Relaxed structures from a DFT study of Si on Zr's site next to interstitial F in ZrO2 (P21/c)

They can include metastable forms and reference structures, such as a clean host or a free molecule. Learned potentials proposed many of the starting structures, and made any amorphous part.

A periodic cell (FO96SiZr47, charge -1), relaxed in HSE06:
145
Lattice="-4.2653 -10.3944 -5.2491 4.2653 -10.3944 5.2491 -11.1837 5.1972 5.2491" pbc="T T T"
Zr -3.356 -10.181 -3.739
O -4.966 -9.083 -2.776
O -4.477 -11.719 -2.503
O -4.498 -6.563 -2.523
O -2.543 -14.616 -1.861
O -7.756 -9.491 -1.833
O -2.615 -9.46 -1.812
O -2.583 -4.281 -1.849
Zr -6.074 -10.647 -1.536
Zr -6.061 -5.413 -1.53
Zr -3.936 -8.06 -1.209
Zr -3.783 -13.218 -1.112
Zr -8.967 -8.016 -1.078
O -2.086 -17.269 -0.767
O -7.258 -12.105 -0.782
O -2.113 -12.078 -0.763
O -12.404 -6.903 -0.782
O -7.244 -6.916 -0.787
O -2.206 -6.804 -0.699
O -5.38 -9.147 -0.15
O -0.21 -19.517 -0.123
O -0.226 -14.351 -0.105
O -5.369 -14.33 -0.117
O -10.536 -9.137 -0.098
O -10.523 -3.934 -0.135
O -5.399 -3.92 -0.116
O -0.294 -3.848 -0.128
O -4.929 -11.663 0.124
O -10.082 -6.47 0.142
O -4.926 -6.445 0.112
O -3.055 -13.897 0.798
O -8.191 -8.699 0.795
O -3.177 -8.532 0.831
Si -2.179 -7.277 0.85
O -13.339 -3.507 0.783
O -8.209 -3.487 0.786
O -3.063 -3.499 0.791
Zr -1.355 -17.967 1.057
Zr -6.492 -12.78 1.096
Zr -1.332 -12.79 1.117
Zr -11.66 -7.593 1.109
Zr -6.495 -7.57 1.103
Zr -11.625 -2.385 1.078
Zr -6.513 -2.356 1.082
Zr -1.34 -2.373 1.096
F -0.75 -7.69 1.212
Zr -4.254 -15.378 1.54
Zr 0.917 -15.386 1.532
Zr -9.402 -10.179 1.537
Zr 0.894 -10.136 1.526
Zr -9.408 -4.969 1.53
Zr 0.859 -5.029 1.511
Zr -4.331 -4.905 1.532
Zr -4.269 0.228 1.539
Zr -4.264 -10.221 1.558
O -2.559 -16.506 1.848
O -7.685 -11.297 1.838
O -2.53 -11.239 1.811
O -12.852 -6.098 1.826
O -7.694 -6.102 1.83
O -2.595 -6.093 1.834
O -7.674 -0.856 1.801
O -2.567 -0.906 1.849
O -0.678 -14.325 2.506
O -5.818 -14.246 2.504
O -10.959 -9.055 2.515
O -5.82 -9.055 2.494
O -10.973 -3.861 2.455
O -5.851 -3.843 2.501
O -0.688 -3.841 2.5
O -5.824 1.345 2.549
O -10.491 -1.349 2.625
O -0.234 -11.831 2.743
O -5.344 -11.713 2.72
O -5.368 -6.516 2.743
O -5.366 -1.329 2.749
O -5.371 -16.922 2.788
O -10.506 -11.72 2.751
O -0.517 -9.301 2.786
O -10.514 -6.538 2.755
O -0.068 -6.314 3.01
O -8.627 -14.686 3.417
O -3.5 -14.717 3.429
O -8.63 -9.495 3.412
O -3.506 -9.513 3.429
O 1.822 -9.366 3.357
O -8.617 -4.288 3.379
O -3.498 -4.286 3.385
O -8.639 0.899 3.4
Zr -6.938 -15.813 3.738
Zr -12.092 -10.607 3.716
Zr -6.934 -10.601 3.718
Zr -1.749 -10.591 3.743
Zr -12.062 -5.442 3.73
Zr -6.958 -5.413 3.728
Zr -11.988 -0.175 3.684
Zr -6.938 -0.22 3.734
Zr -1.732 -5.413 3.772
Zr -9.841 -13.207 4.148
Zr -4.688 -13.209 4.148
Zr 0.469 -13.226 4.142
Zr 0.441 -8.014 4.145
Zr -9.858 -8.021 4.17
Zr -4.68 -8 4.152
Zr -9.853 -2.8 4.155
Zr -4.701 -2.823 4.151
Zr -9.841 2.376 4.166
O -2.983 -12.138 4.441
O -8.055 -1.751 4.416
O -8.138 -12.077 4.463
O 2.134 -12.051 4.472
O -8.146 -6.896 4.47
O -2.979 -6.892 4.458
O -11.183 -4.149 4.985
O -6.262 -9.126 5.123
O -6.247 -3.944 5.124
O -10.683 -1.017 5.091
O -1.161 -9.111 5.221
O -5.79 -11.652 5.317
O -10.933 -11.668 5.375
O -0.66 -11.644 5.376
O -10.947 -6.563 5.406
O -5.811 -6.464 5.371
O -5.777 -1.262 5.382
O -10.951 3.951 5.373
O -0.69 -6.47 5.459
O -9.049 -8.741 6.027
O -3.954 -8.663 6.041
O 1.224 -8.718 6.008
O -9.052 -3.471 6.025
O -3.919 -3.508 6.029
O -9.101 1.694 6.032
Zr -7.38 -7.565 6.346
Zr -7.373 -2.378 6.346
Zr -2.231 -7.584 6.382
Zr -5.126 -10.177 6.75
Zr -5.128 -4.981 6.776
O -8.602 -11.355 7.147
O -8.595 -6.108 7.085
O -3.429 -6.086 7.1
O -8.567 -0.888 7.076
O -6.665 -3.857 7.741
O -6.704 -9.074 7.753
O -6.247 -6.541 7.989
Zr -7.823 -5.399 8.959

A periodic cell (FO96SiZr47, charge -1), relaxed in DD-r2SCAN (20.6% exact exchange):
145
Lattice="-4.2734 -10.3983 -5.2344 4.2734 -10.3983 5.2344 -11.1317 5.1992 5.2344" pbc="T T T"
Zr -3.362 -10.188 -3.731
O -4.968 -9.082 -2.761
O -4.465 -11.723 -2.503
O -4.487 -6.564 -2.522
O -2.554 -14.636 -1.839
O -7.756 -9.517 -1.807
O -2.626 -9.478 -1.793
O -2.597 -4.302 -1.826
Zr -6.059 -10.644 -1.531
Zr -6.048 -5.41 -1.525
Zr -3.926 -8.056 -1.203
Zr -3.78 -13.217 -1.109
Zr -8.946 -8.014 -1.075
O -2.071 -17.294 -0.783
O -7.222 -12.133 -0.801
O -2.096 -12.1 -0.777
O -12.353 -6.927 -0.802
O -7.204 -6.945 -0.807
O -2.184 -6.826 -0.704
O -0.217 -19.526 -0.119
O -0.234 -14.357 -0.1
O -5.36 -14.339 -0.111
O -10.511 -9.142 -0.094
O -5.365 -9.15 -0.142
O -10.499 -3.937 -0.13
O -5.39 -3.925 -0.109
O -0.298 -3.852 -0.125
O -4.906 -11.663 0.117
O -10.044 -6.47 0.135
O -4.9 -6.446 0.106
O -3.06 -13.879 0.817
O -8.18 -8.678 0.812
O -3.164 -8.519 0.848
Si -2.155 -7.28 0.847
O -13.312 -3.487 0.796
O -8.2 -3.461 0.804
O -3.063 -3.482 0.805
Zr -1.347 -17.978 1.053
Zr -6.466 -12.789 1.092
Zr -1.322 -12.797 1.114
Zr -11.62 -7.6 1.104
Zr -6.47 -7.577 1.1
Zr -11.586 -2.391 1.075
Zr -6.488 -2.363 1.081
Zr -1.33 -2.377 1.093
F -0.729 -7.685 1.203
Zr -4.238 -15.39 1.535
Zr 0.917 -15.394 1.527
Zr -9.37 -10.187 1.531
Zr -4.241 -10.225 1.549
Zr 0.888 -10.144 1.521
Zr -9.376 -4.974 1.525
Zr 0.863 -5.032 1.506
Zr -4.311 -4.914 1.528
Zr -4.252 0.223 1.534
O -2.528 -16.489 1.824
O -7.639 -11.278 1.81
O -2.499 -11.222 1.787
O -12.793 -6.08 1.801
O -7.645 -6.077 1.801
O -2.56 -6.08 1.808
O -2.536 -0.885 1.827
O -7.625 -0.831 1.773
O -0.672 -14.322 2.506
O -5.799 -14.25 2.502
O -10.923 -9.056 2.512
O -5.798 -9.056 2.49
O -10.94 -3.86 2.455
O -5.829 -3.843 2.499
O -0.683 -3.839 2.499
O -5.802 1.348 2.547
O -10.446 -1.351 2.615
O -0.211 -11.828 2.729
O -10.458 -11.726 2.736
O -5.311 -11.721 2.706
O -10.465 -6.54 2.741
O -5.334 -6.52 2.729
O -5.334 -1.333 2.735
O -5.337 -16.93 2.773
O -0.522 -9.292 2.771
O -0.05 -6.317 2.99
O -8.607 -14.715 3.425
O -3.496 -14.75 3.442
O -8.608 -9.521 3.419
O -3.502 -9.541 3.44
O 1.81 -9.391 3.366
O -8.594 -4.309 3.386
O -3.487 -4.309 3.391
O -8.614 0.879 3.404
Zr -6.901 -15.813 3.727
Zr -12.042 -10.606 3.706
Zr -6.897 -10.6 3.705
Zr -1.732 -10.59 3.735
Zr -12.013 -5.439 3.718
Zr -6.922 -5.409 3.716
Zr -11.941 -0.171 3.675
Zr -6.903 -0.216 3.723
Zr -1.714 -5.413 3.758
Zr -9.798 -13.207 4.135
Zr -4.658 -13.209 4.133
Zr 0.482 -13.223 4.13
Zr -4.653 -7.998 4.139
Zr 0.451 -8.011 4.13
Zr -9.814 -2.797 4.146
Zr -4.672 -2.818 4.139
Zr -9.814 -8.02 4.155
Zr -9.797 2.382 4.151
O -2.936 -12.17 4.405
O -8.08 -12.104 4.43
O 2.16 -12.074 4.443
O -8.089 -6.92 4.434
O -2.938 -6.917 4.425
O -8.003 -1.772 4.383
O -11.145 -4.149 4.978
O -6.231 -9.131 5.111
O -6.216 -3.947 5.115
O -10.626 -1.012 5.075
O -1.144 -9.12 5.209
O -5.745 -11.654 5.297
O -5.767 -6.464 5.348
O -10.876 -11.669 5.353
O -0.629 -11.648 5.355
O -10.888 -6.563 5.384
O -0.661 -6.472 5.436
O -5.734 -1.26 5.359
O -10.892 3.953 5.35
O -9.013 -8.726 6.025
O 1.227 -8.7 6.01
O -3.937 -8.641 6.043
O -9.021 -3.452 6.025
O -3.901 -3.486 6.031
O -9.064 1.715 6.029
Zr -7.333 -7.572 6.327
Zr -7.328 -2.384 6.326
Zr -2.199 -7.591 6.364
Zr -5.085 -10.185 6.728
Zr -5.089 -4.987 6.755
O -8.527 -6.09 7.046
O -8.499 -0.867 7.038
O -8.538 -11.341 7.11
O -3.373 -6.063 7.059
O -6.659 -9.073 7.732
O -6.624 -3.856 7.723
O -6.189 -6.544 7.959
Zr -7.764 -5.398 8.932

A periodic cell (FO96SiZr47, charge -1), relaxed in r2SCAN:
145
Lattice="-4.2817 -10.4501 -5.2588 4.2817 -10.4501 5.2588 -11.1779 5.2251 5.2588" pbc="T T T"
Zr -3.371 -10.233 -3.75
O -4.987 -9.128 -2.776
O -4.475 -11.783 -2.513
O -4.496 -6.598 -2.533
O -2.56 -14.714 -1.84
O -7.782 -9.569 -1.81
O -2.633 -9.528 -1.798
O -2.604 -4.326 -1.83
Zr -6.077 -10.703 -1.536
Zr -6.066 -5.442 -1.53
Zr -3.942 -8.101 -1.211
Zr -3.794 -13.288 -1.115
Zr -8.978 -8.058 -1.082
O -2.075 -17.385 -0.793
O -7.246 -12.197 -0.81
O -2.103 -12.164 -0.785
O -12.396 -6.966 -0.81
O -7.229 -6.983 -0.816
O -2.191 -6.862 -0.713
O -0.22 -19.624 -0.12
O -5.383 -14.411 -0.112
O -0.238 -14.428 -0.101
O -10.552 -9.189 -0.095
O -5.388 -9.197 -0.143
O -10.54 -3.958 -0.131
O -5.413 -3.944 -0.112
O -0.303 -3.873 -0.125
O -4.92 -11.721 0.118
O -10.076 -6.502 0.137
O -4.917 -6.476 0.107
O -3.073 -13.944 0.827
O -8.211 -8.718 0.821
Si -2.166 -7.313 0.848
O -13.361 -3.501 0.805
O -8.231 -3.475 0.813
O -3.076 -3.495 0.815
O -3.177 -8.56 0.855
Zr -1.35 -18.062 1.06
Zr -1.327 -12.857 1.122
Zr -6.489 -12.848 1.099
Zr -11.661 -7.633 1.112
Zr -6.492 -7.611 1.107
Zr -11.627 -2.398 1.081
Zr -6.51 -2.37 1.087
Zr -1.333 -2.385 1.101
F -0.731 -7.72 1.21
Zr -4.257 -15.461 1.541
Zr 0.917 -15.466 1.532
Zr -9.407 -10.233 1.535
Zr 0.889 -10.191 1.526
Zr 0.862 -5.053 1.51
Zr -9.413 -4.994 1.529
Zr -4.33 -4.934 1.533
Zr -4.271 0.228 1.539
Zr -4.26 -10.273 1.554
O -2.539 -16.567 1.827
O -7.668 -11.329 1.813
O -2.51 -11.274 1.791
O -12.84 -6.107 1.804
O -7.675 -6.104 1.805
O -2.57 -6.104 1.814
O -2.547 -0.886 1.83
O -7.654 -0.832 1.776
O -0.682 -14.393 2.516
O -5.826 -14.32 2.513
O -10.969 -9.099 2.522
O -5.825 -9.1 2.501
O -10.984 -3.878 2.466
O -5.857 -3.862 2.509
O -0.692 -3.858 2.51
O -10.482 -1.359 2.629
O -5.83 1.355 2.557
O -0.211 -11.887 2.743
O -10.495 -11.785 2.749
O -5.329 -11.779 2.719
O -5.353 -6.554 2.743
O -5.353 -1.34 2.748
O -5.357 -17.016 2.787
O -0.53 -9.338 2.781
O -10.503 -6.572 2.755
O -0.05 -6.35 3.006
O -8.643 -14.792 3.447
O -8.644 -9.572 3.441
O 1.812 -9.442 3.387
O -8.629 -4.334 3.407
O -3.504 -4.332 3.411
O -8.649 0.88 3.425
O -3.514 -14.828 3.464
O -3.519 -9.592 3.461
Zr -6.929 -15.897 3.746
Zr -12.086 -10.663 3.725
Zr -6.924 -10.657 3.724
Zr -12.06 -5.471 3.737
Zr -6.949 -5.441 3.735
Zr -11.986 -0.176 3.694
Zr -6.93 -0.222 3.742
Zr -1.741 -10.646 3.755
Zr -1.723 -5.445 3.777
Zr 0.477 -13.294 4.148
Zr 0.446 -8.054 4.148
Zr -9.84 -13.277 4.151
Zr -4.682 -13.278 4.151
Zr -9.856 -8.063 4.173
Zr -4.676 -8.042 4.156
Zr -9.856 -2.815 4.161
Zr -4.696 -2.837 4.155
Zr -9.838 2.388 4.169
O -8.114 -12.169 4.444
O -2.951 -12.235 4.42
O -2.953 -6.955 4.441
O -8.038 -1.783 4.399
O 2.162 -12.138 4.459
O -8.123 -6.958 4.45
O -11.196 -4.168 5.001
O -6.263 -9.178 5.134
O -6.248 -3.968 5.137
O -10.665 -1.018 5.1
O -1.159 -9.164 5.231
O -5.769 -11.711 5.323
O -10.917 -11.726 5.378
O -0.635 -11.704 5.381
O -10.931 -6.594 5.41
O -5.791 -6.495 5.375
O -5.758 -1.265 5.385
O -10.934 3.973 5.377
O -0.667 -6.504 5.463
O 1.223 -8.739 6.043
O -9.053 -8.765 6.058
O -3.959 -8.681 6.077
O -9.062 -3.465 6.057
O -3.924 -3.499 6.064
O -9.105 1.727 6.064
Zr -7.365 -7.606 6.358
Zr -2.214 -7.625 6.397
Zr -7.361 -2.39 6.357
Zr -5.114 -10.231 6.757
Zr -5.118 -5.008 6.785
O -8.576 -11.393 7.137
O -8.566 -6.117 7.074
O -3.394 -6.089 7.087
O -8.538 -0.868 7.067
O -6.697 -9.118 7.769
O -6.662 -3.874 7.757
O -6.217 -6.578 7.998
Zr -7.801 -5.43 8.976
